Relaxed point defects in Pb4Zr3TiO12 (I4mm)

Each is one defect in a periodic cell, named by the atoms that it adds and removes. Nearby atoms may have rearranged, and its site needn't be the most stable one. Unless it was free, the lattice is the bulk crystal's, which may come from another functional.

O in place of one Ti atom (O49Pb16Ti3Zr12, charge +2), loosely relaxed in r2SCAN:
80
Lattice="-8.1478 8.1478 0 8.1478 8.1478 0 0 8.1478 -8.5596" pbc="T T T"
Pb -1.96 10.207 -8.482
Pb 1.883 10.206 -8.469
Pb -6.075 14.456 -8.398
Pb -1.985 14.728 -8.417
Pb 1.708 14.277 -8.285
Pb 6.039 14.382 -8.316
O 4.097 16.321 -8.168
O -0.065 8.368 -8.129
O -3.956 12.111 -8.078
O -4.313 16.275 -8.115
O -0.325 19.993 -8.084
O -0.1 11.711 -8.027
O 4.272 12.205 -7.978
O -0.272 16.759 -7.856
Ti -4.044 12.174 -6.311
Zr -0.023 8.148 -6.208
Ti 4.038 12.198 -6.192
O -0.024 14.252 -6.158
Zr 4.002 16.339 -6.15
Zr -0.058 12.202 -6.077
Zr -4.147 16.382 -6.136
Zr -0.109 20.338 -6.096
O -6.077 12.297 -6.015
O 2.113 12.273 -6.001
O -0.18 6.094 -5.934
O 1.989 7.844 -5.88
O -4.085 14.115 -5.881
O 4.157 14.209 -5.901
O 1.996 16.284 -5.896
Zr -0.068 16.355 -5.854
O -4.116 10.296 -5.786
O 4.009 10.258 -5.786
O -2.148 12.128 -5.756
O -2.048 8.239 -5.706
O -2.14 16.223 -5.686
O 6.003 12.186 -5.609
O 0.037 10.106 -5.468
O -0.076 18.404 -5.404
Pb -5.969 13.995 -4.458
Pb -2.188 10.176 -4.253
Pb 2.151 14.197 -4.281
Pb 5.857 14.248 -4.246
Pb -2.361 14.273 -4.194
Pb 5.9 10.287 -4.131
Pb -6.084 10.391 -4.058
Pb 1.971 10.389 -4.029
O -4.123 8.055 -3.872
O 0.235 12.421 -3.887
O 0.448 4.381 -3.771
O 4.013 7.882 -3.826
O 3.924 12.365 -3.803
O -0.011 16.092 -3.709
O -4.481 12.513 -3.643
O 1.165 7.736 -3.547
O 0.812 7.799 -2.264
Zr -4.214 8.192 -1.873
Zr 0.067 12.472 -1.92
Ti -0.015 16.306 -1.92
Zr 0.02 4.075 -1.778
Zr 4.196 8.139 -1.85
O -7.79 10.075 -1.779
O -4.519 10.209 -1.78
O 0.471 10.398 -1.758
O 6.137 11.8 -1.804
Zr 4.105 12.297 -1.813
O 6.19 8.463 -1.683
O 3.718 10.182 -1.722
O -2.002 11.752 -1.709
O -6.251 7.813 -1.604
Zr -4.098 12.22 -1.618
O 4.525 6.102 -1.512
O -3.766 6.153 -1.53
O -2.18 8.449 -1.454
O 1.98 7.903 -1.421
O 2.046 12.597 -1.433
O -0.336 14.387 -1.381
O 2.04 4.25 -1.177
O -0.205 5.869 -0.998
Pb -1.238 10.038 -0.533
Pb 2.075 10.169 -0.042

O in place of one Ti atom (O49Pb16Ti3Zr12), loosely relaxed in r2SCAN:
80
Lattice="-8.1478 8.1478 0 8.1478 8.1478 0 0 8.1478 -8.5596" pbc="T T T"
Pb 1.929 14.178 -8.543
Pb -6.066 14.377 -8.523
Pb -6.07 18.242 -8.537
Pb 1.936 18.421 -8.518
Pb -1.783 22.35 -8.484
Pb -1.765 10.259 -8.445
O 3.979 16.321 -8.187
O -0.18 8.09 -8.094
O -0.176 12.018 -8.054
O -4.124 16.326 -8.112
O -0.169 20.672 -8.053
O -3.971 12.136 -8.007
O 4.163 12.272 -8.014
O -0.281 16.288 -7.927
Zr 0.014 8.135 -6.182
Ti -4.037 12.223 -6.232
Ti 4.116 12.236 -6.246
Zr -4.076 16.324 -6.152
Zr 4.06 16.305 -6.186
Zr 0.031 12.184 -6.069
Zr 0.035 20.432 -6.071
O -6.024 12.157 -5.99
O 2.122 12.238 -5.971
Zr 0.014 16.31 -5.968
O 2.022 8.119 -5.878
O 2.046 16.321 -5.905
O -0.174 18.381 -5.879
O -4 10.256 -5.809
O 4.086 10.283 -5.81
O -4.074 14.171 -5.837
O -0.101 14.231 -5.777
O 4.09 14.195 -5.841
O -0.162 10.131 -5.714
O -2.131 12.208 -5.686
O 6.009 12.282 -5.709
O -0.111 6.154 -5.603
O -2.042 8.12 -5.614
O -2.088 16.275 -5.609
Pb -2.109 10.209 -4.264
Pb 6.148 10.287 -4.278
Pb 2.22 14.137 -4.256
Pb -2.061 14.21 -4.283
Pb 6.007 14.251 -4.255
Pb 2.343 10.341 -4.153
Pb -5.922 10.357 -4.236
Pb -5.785 14.253 -4.165
O 0.126 3.921 -3.86
O -4.209 8.121 -3.902
O 0.198 12.229 -3.858
O 3.859 8.09 -3.803
O 3.814 12.235 -3.756
O -4.343 12.255 -3.77
O 0.051 16.368 -3.719
O 0.805 8.198 -3.418
O 0.614 8.172 -2.126
Zr 0.019 3.977 -1.879
Zr -4.11 8.154 -1.914
Zr 0.027 12.323 -1.883
Ti 0.024 16.308 -1.93
Zr 4.199 8.166 -1.791
Zr -4.066 12.243 -1.77
O -2.051 3.765 -1.686
O 6.17 8.218 -1.716
O 3.645 10.158 -1.661
Zr 4.086 12.219 -1.746
O -2.049 12.435 -1.69
O -4.174 6.101 -1.563
O 3.714 6.159 -1.604
O -2.132 8.175 -1.615
O -4.256 10.204 -1.622
O -0.025 14.408 -1.56
O 0.068 1.901 -1.456
O 0.047 5.929 -1.462
O -6.219 8.118 -1.469
O 1.792 8.133 -1.439
O 0.083 10.386 -1.378
O 2.014 3.991 -1.297
O 2.019 12.359 -1.298
Pb -1.701 6.459 -0.114
Pb -1.701 9.867 -0.083

O in place of one Ti atom (O49Pb16Ti3Zr12, charge -2, atomic moments summing to 1.7 μB), loosely relaxed in r2SCAN:
80
Lattice="-8.1478 8.1478 0 8.1478 8.1478 0 0 8.1478 -8.5596" pbc="T T T"
Pb 1.887 17.922 -8.554
Pb -1.961 10.127 -8.496
Pb 1.989 10.193 -8.469
Pb -6.076 14.318 -8.462
Pb 6.165 14.386 -8.463
Pb -1.626 18.194 -8.529
O -0.013 8.047 -8.105
O 0.013 12.021 -8.076
O -4.399 16.252 -8.061
O 4.365 16.277 -8.056
O -0.011 20.675 -8.082
O -4.1 12.22 -8.002
O 4.08 12.221 -7.996
O 0.068 16.245 -7.92
Zr 0.031 8.134 -6.164
Ti -4.067 12.218 -6.235
Ti 4.1 12.228 -6.221
Zr 0.004 12.195 -6.104
Zr -4.082 16.327 -6.113
Zr 4.147 16.335 -6.08
Zr 0.01 20.427 -6.122
O -2.112 12.187 -5.85
Zr 0.018 16.282 -5.927
O 0.073 18.366 -5.869
O -4.046 10.262 -5.81
O 4.041 10.265 -5.825
O -6.009 12.229 -5.781
O 2.134 12.207 -5.791
O 6.047 12.229 -5.827
O -4.082 14.161 -5.819
O 4.119 14.161 -5.806
O -2.048 16.259 -5.836
O 2.11 16.256 -5.758
O -1.959 8.049 -5.659
O 2.043 8.085 -5.659
O 0.082 10.136 -5.733
O 0.043 14.215 -5.726
O 0.079 6.124 -5.593
Pb 2.176 14.208 -4.25
Pb -6.088 10.326 -4.237
Pb 2.206 10.374 -4.233
Pb 6.087 10.395 -4.187
Pb -5.939 14.171 -4.243
Pb -2.194 14.229 -4.206
Pb 5.904 14.208 -4.178
Pb -2.195 10.54 -4.121
O -0.026 3.87 -3.832
O -4.039 8 -3.81
O 4.142 8.06 -3.838
O -0.092 12.123 -3.825
O 4.114 12.202 -3.767
O -3.969 12.21 -3.745
O 0.004 16.393 -3.718
O 0.386 8.107 -3.616
O -0.501 8.567 -2.887
Ti 0.012 16.277 -1.912
Zr 0.005 3.995 -1.825
Zr -4.16 8.147 -1.812
Zr 4.16 8.14 -1.841
Zr 4.069 12.206 -1.752
Zr 0.008 12.315 -1.829
Zr -4.054 12.227 -1.715
O 2.035 12.62 -1.653
O -0.397 14.378 -1.687
O -2.03 3.653 -1.621
O 2.048 4.264 -1.565
O 4.501 6.102 -1.611
O 6.245 8.479 -1.59
O -4.484 10.17 -1.6
O -2.033 11.853 -1.568
O 1.904 15.914 -1.616
O 0.317 1.892 -1.52
O -0.192 5.964 -1.474
O -3.805 6.085 -1.508
O 3.856 10.173 -1.521
O 2.198 7.973 -1.424
O -2.244 8.336 -1.256
O 0.221 10.355 -1.322
Pb 1.627 6.31 -0.054
Pb -1.855 6.458 -0.034

O in place of one Ti atom (O49Pb16Ti3Zr12, charge -4), loosely relaxed in r2SCAN:
80
Lattice="-8.1478 8.1478 0 8.1478 8.1478 0 0 8.1478 -8.5596" pbc="T T T"
Pb -1.817 10.142 -8.443
Pb -6.07 14.314 -8.367
Pb -1.45 14.321 -8.389
Pb 6.323 14.362 -8.44
Pb 2.15 14.577 -8.439
Pb -1.843 18.097 -8.393
Pb -5.963 18.322 -8.424
O -0.105 8.336 -8.139
O -0.037 11.939 -8.085
O -4.166 12.381 -8.074
O -4.01 16.161 -8.105
O 4.167 16.208 -8.12
O 0.11 20.396 -8.105
O 4.033 12.281 -7.998
O -0.161 16.422 -7.878
Ti -4.05 12.248 -6.291
Ti 4.136 12.27 -6.212
Zr 0.075 8.175 -6.137
Zr -0.004 12.194 -6.073
Zr -4.035 16.168 -6.06
Zr 4.135 16.412 -6.13
Zr 0.153 20.399 -6.097
O -0.154 6.128 -6.05
O -4.155 10.305 -5.984
O -2.104 12.247 -5.96
O 2.082 8.212 -5.917
O 4.067 10.277 -5.858
O -5.979 12.238 -5.867
O 6.051 12.163 -5.906
O -3.966 14.154 -5.861
O 0.025 14.243 -5.924
O -2.026 8.213 -5.842
O 2.131 12.212 -5.82
O 4.084 14.196 -5.841
O 2.083 16.247 -5.835
Zr 0.023 16.309 -5.846
O 0.064 10.193 -5.654
O -2.038 16.45 -5.695
O 0.041 18.388 -5.651
Pb -1.917 6.119 -4.311
Pb 2.314 10.372 -4.264
Pb 6.012 10.36 -4.314
Pb 2.277 14.237 -4.261
Pb -5.759 10.436 -4.236
Pb -2.249 13.824 -4.155
O -0.143 7.986 -3.959
O -0.046 4.294 -3.839
O -4.157 8.206 -3.807
O 4.008 8.205 -3.825
O 4.067 12.167 -3.788
O -0.105 12.33 -3.826
Pb -1.489 9.817 -3.695
O -3.964 12.13 -3.734
O 0.125 16.171 -3.653
Pb 1.575 6.726 -3.317
Zr 0.023 3.98 -1.861
Ti 0.064 16.31 -1.872
O -2.308 6.987 -1.848
Zr -4.132 8.087 -1.794
Zr 4.234 8.18 -1.839
Zr 4.093 12.238 -1.769
Zr 0.048 12.337 -1.824
O -2.006 8.412 -1.734
O 7.817 10.071 -1.708
O 2.033 11.819 -1.683
Zr -4.031 12.207 -1.747
O 3.397 14.212 -1.687
O 2.05 3.658 -1.613
O 6.248 7.833 -1.608
O 2.14 8.207 -1.551
O 4.38 10.183 -1.564
O -2.017 12.637 -1.562
O -2.02 4.286 -1.516
O 3.803 6.097 -1.543
O -6.198 8.451 -1.477
O -0.3 10.336 -1.533
O 0.273 14.384 -1.386
O 0.343 5.941 -1.349
O -3.919 10.174 -1.344
Pb 1.623 9.939 -0.17

O in place of one Ti atom (O49Pb16Ti3Zr12, charge -3, atomic moments summing to 0.9 μB), loosely relaxed in r2SCAN:
80
Lattice="-8.1478 8.1478 0 8.1478 8.1478 0 0 8.1478 -8.5596" pbc="T T T"
Pb 1.9 17.903 -8.55
Pb -1.908 10.111 -8.497
Pb 2.018 10.26 -8.463
Pb 6.187 14.384 -8.453
Pb -1.6 18.199 -8.537
Pb -6.094 14.351 -8.396
O -0.08 8.016 -8.117
O -0.014 12.036 -8.073
O -4.351 16.236 -8.09
O 4.387 16.279 -8.064
O -0.044 20.696 -8.081
O -4.067 12.234 -8.001
O 4.088 12.205 -7.993
O 0.026 16.232 -7.899
Ti -4.052 12.228 -6.22
Ti 4.106 12.226 -6.22
Zr 0.022 8.141 -6.142
Zr -0.014 12.221 -6.1
Zr -4.06 16.317 -6.131
Zr 4.134 16.36 -6.098
Zr 0.034 20.423 -6.115
Zr 0.011 16.3 -5.885
O 0.085 18.368 -5.883
O 2.046 7.99 -5.842
O 0.012 10.156 -5.767
O -4.095 10.271 -5.839
O 4.017 10.255 -5.833
O -2.111 12.208 -5.831
O 2.13 12.22 -5.8
O 6.037 12.191 -5.813
O -6.02 12.261 -5.825
O -4.045 14.172 -5.828
O 4.145 14.162 -5.794
O 2.109 16.203 -5.805
O -2.048 16.28 -5.787
O 0.024 14.221 -5.691
O -0.035 6.122 -5.607
O -1.985 8.113 -5.619
Pb 2.213 14.217 -4.265
Pb 2.13 6.185 -4.165
Pb -5.979 10.408 -4.241
Pb 2.211 10.389 -4.187
Pb 6.06 10.443 -4.167
Pb -2.236 14.132 -4.224
Pb 5.955 14.281 -4.162
Pb -1.943 10.317 -4.049
O 0.498 8.145 -3.889
O -0.031 3.89 -3.832
O -4.081 8.034 -3.825
O 3.996 8.056 -3.847
O -0.059 12.064 -3.813
O -4.064 12.244 -3.762
O 4.081 12.149 -3.749
O 0.069 16.398 -3.701
O -0.459 8.449 -3.018
Ti 0.016 16.279 -1.905
Zr 0.008 3.989 -1.832
Zr 4.159 8.142 -1.847
Zr -4.171 8.157 -1.82
Zr -4.049 12.223 -1.766
Zr 0.027 12.323 -1.812
Zr 4.075 12.219 -1.719
O -0.412 14.375 -1.695
O -2.027 3.616 -1.642
O -3.765 6.099 -1.589
O 4.49 6.098 -1.628
O 6.23 8.491 -1.632
O -4.536 10.177 -1.631
O -2.033 11.837 -1.604
O 2.043 12.644 -1.622
O 1.896 15.901 -1.582
O 0.305 1.89 -1.471
O 2.042 4.258 -1.505
O -0.184 5.949 -1.472
O 3.794 10.173 -1.548
O 2.211 7.933 -1.378
O -2.255 8.401 -1.314
O 0.238 10.373 -1.306
Pb -1.83 6.532 -0.058
Pb 1.634 6.29 -0.017

O in place of one Ti atom (O49Pb16Ti3Zr12, charge -1, atomic moments summing to 0.9 μB), loosely relaxed in r2SCAN:
80
Lattice="-8.1478 8.1478 0 8.1478 8.1478 0 0 8.1478 -8.5596" pbc="T T T"
Pb -6.064 14.372 -8.532
Pb -6.056 18.25 -8.533
Pb -1.78 22.368 -8.463
Pb -1.765 10.262 -8.42
O 3.953 16.311 -8.197
O -0.158 8.089 -8.068
O -4.139 16.325 -8.11
O -0.16 11.987 -8.044
O -3.986 12.158 -8.007
O 4.146 12.264 -8.002
O -0.151 20.713 -8.036
O -0.242 16.301 -7.923
Zr 0.03 8.14 -6.156
Ti -4.036 12.229 -6.234
Ti 4.117 12.233 -6.235
Zr -4.054 16.319 -6.151
Zr 4.068 16.305 -6.196
Zr 0.057 12.183 -6.065
Zr 0.049 20.433 -6.065
O -6.014 12.165 -5.957
O 2.132 12.272 -5.951
Zr 0.026 16.313 -5.954
O 2.044 8.093 -5.876
O 2.057 16.282 -5.881
O -0.157 18.382 -5.887
O -4.004 10.243 -5.829
O 4.093 10.283 -5.824
O -4.051 14.17 -5.833
O -0.114 14.231 -5.806
O 4.106 14.2 -5.82
O -0.138 10.135 -5.711
O -2.124 12.189 -5.721
O 6.027 12.287 -5.726
O -0.08 6.156 -5.582
O -2.037 8.12 -5.632
O -2.071 16.274 -5.626
Pb -2.095 10.235 -4.27
Pb 6.154 10.319 -4.281
Pb 2.255 14.129 -4.262
Pb -2.029 14.169 -4.291
Pb -5.878 10.381 -4.228
Pb -5.802 14.273 -4.158
Pb 6.036 14.26 -4.249
Pb 2.385 10.281 -4.107
O 0.088 3.904 -3.851
O -4.183 8.134 -3.897
O 0.094 12.274 -3.859
O 3.874 8.148 -3.815
O -4.273 12.193 -3.77
O 3.883 12.231 -3.755
O 0.049 16.354 -3.713
O 0.598 8.162 -3.501
O 0.505 8.173 -2.187
Zr 0.013 3.963 -1.866
Zr -4.11 8.162 -1.908
Zr 0.02 12.339 -1.878
Ti 0.027 16.31 -1.924
Zr 4.197 8.162 -1.801
Zr -4.068 12.248 -1.773
O -2.057 3.711 -1.658
O 6.167 8.214 -1.698
O 3.645 10.154 -1.662
Zr 4.083 12.217 -1.747
O -4.149 6.106 -1.56
O 3.719 6.161 -1.647
O 1.782 8.131 -1.558
O -2.143 8.188 -1.572
O -4.263 10.204 -1.599
O -2.058 12.469 -1.642
O -6.218 8.108 -1.472
O -0.028 14.418 -1.535
O 0.07 1.887 -1.44
O -0.015 5.9 -1.44
O 0.042 10.419 -1.355
O 2.019 12.368 -1.354
O 2.011 4.002 -1.328
Pb -1.715 6.467 -0.079
Pb -1.704 9.879 -0.056
Pb 1.875 6.102 -0.04
Pb 1.898 10.177 -0.007

O in place of one Ti atom (O49Pb16Ti3Zr12, charge +1, atomic moments summing to 0.9 μB), loosely relaxed in r2SCAN:
80
Lattice="-8.1478 8.1478 0 8.1478 8.1478 0 0 8.1478 -8.5596" pbc="T T T"
Pb 1.925 10.172 -8.486
Pb -1.911 14.715 -8.455
Pb 2.101 18.336 -8.518
Pb -1.908 10.206 -8.448
Pb 1.712 14.196 -8.392
Pb -6.131 14.45 -8.374
Pb 5.99 14.279 -8.339
O 4.086 16.302 -8.168
O -0.005 8.326 -8.126
O -0.04 11.772 -8.062
O -4.371 16.219 -8.108
O -4.084 12.121 -8.032
O 4.227 12.203 -8.015
O -0.321 20.038 -8.045
O -0.23 16.703 -7.889
Zr -0.024 8.161 -6.199
Ti -4.092 12.207 -6.244
Ti 4.069 12.182 -6.23
O 0.038 14.252 -6.187
Zr 4.038 16.313 -6.153
Zr -0.049 12.208 -6.094
Zr -4.143 16.335 -6.125
O 2.124 12.209 -5.961
Zr -0.06 20.354 -6.019
O -0.032 6.123 -5.888
O -6.066 12.18 -5.924
O -4.115 14.15 -5.893
O 4.118 14.194 -5.904
Zr -0.053 16.317 -5.878
O -4.063 10.264 -5.806
O 4.064 10.256 -5.81
O -2.131 12.169 -5.812
O 2.024 16.363 -5.837
O -2.043 8.183 -5.705
O 1.981 8.154 -5.747
O 5.994 12.229 -5.689
O -2.124 16.251 -5.694
O -0.024 10.148 -5.515
O -0.078 18.357 -5.507
Pb -2.19 10.249 -4.255
Pb -5.987 14.087 -4.27
Pb 2.19 14.149 -4.289
Pb -6.023 10.282 -4.199
Pb 2.062 10.302 -4.185
Pb 5.972 10.295 -4.179
Pb -2.347 14.213 -4.213
Pb 5.874 14.198 -4.215
O -4.13 8.055 -3.854
O 0.138 12.464 -3.905
O 0.076 4.195 -3.822
O 4.021 7.976 -3.813
O -4.145 12.323 -3.757
O 3.974 12.377 -3.776
O -0.022 16.1 -3.704
O 0.754 8.077 -3.386
O 0.669 8.004 -2.092
Zr -4.201 8.155 -1.853
Zr 0.082 12.466 -1.942
Ti -0.012 16.276 -1.913
Zr -0.013 4.009 -1.839
Zr 4.214 8.169 -1.839
Zr -4.072 12.175 -1.757
Zr 4.102 12.287 -1.787
O 6.186 8.484 -1.659
O -7.816 10.035 -1.715
O -4.523 10.168 -1.716
O 3.673 10.185 -1.685
O 0.495 10.448 -1.669
O -1.982 11.759 -1.672
O 6.1 11.751 -1.677
O -3.657 6.142 -1.571
O 4.468 6.097 -1.553
O 1.903 15.909 -1.615
O 1.949 7.88 -1.456
O 2.056 12.699 -1.469
O 2.046 4.277 -1.4
O -2.19 8.506 -1.373
O -0.375 14.378 -1.38
O -0.193 5.878 -1.143
Pb -1.208 10.076 -0.438
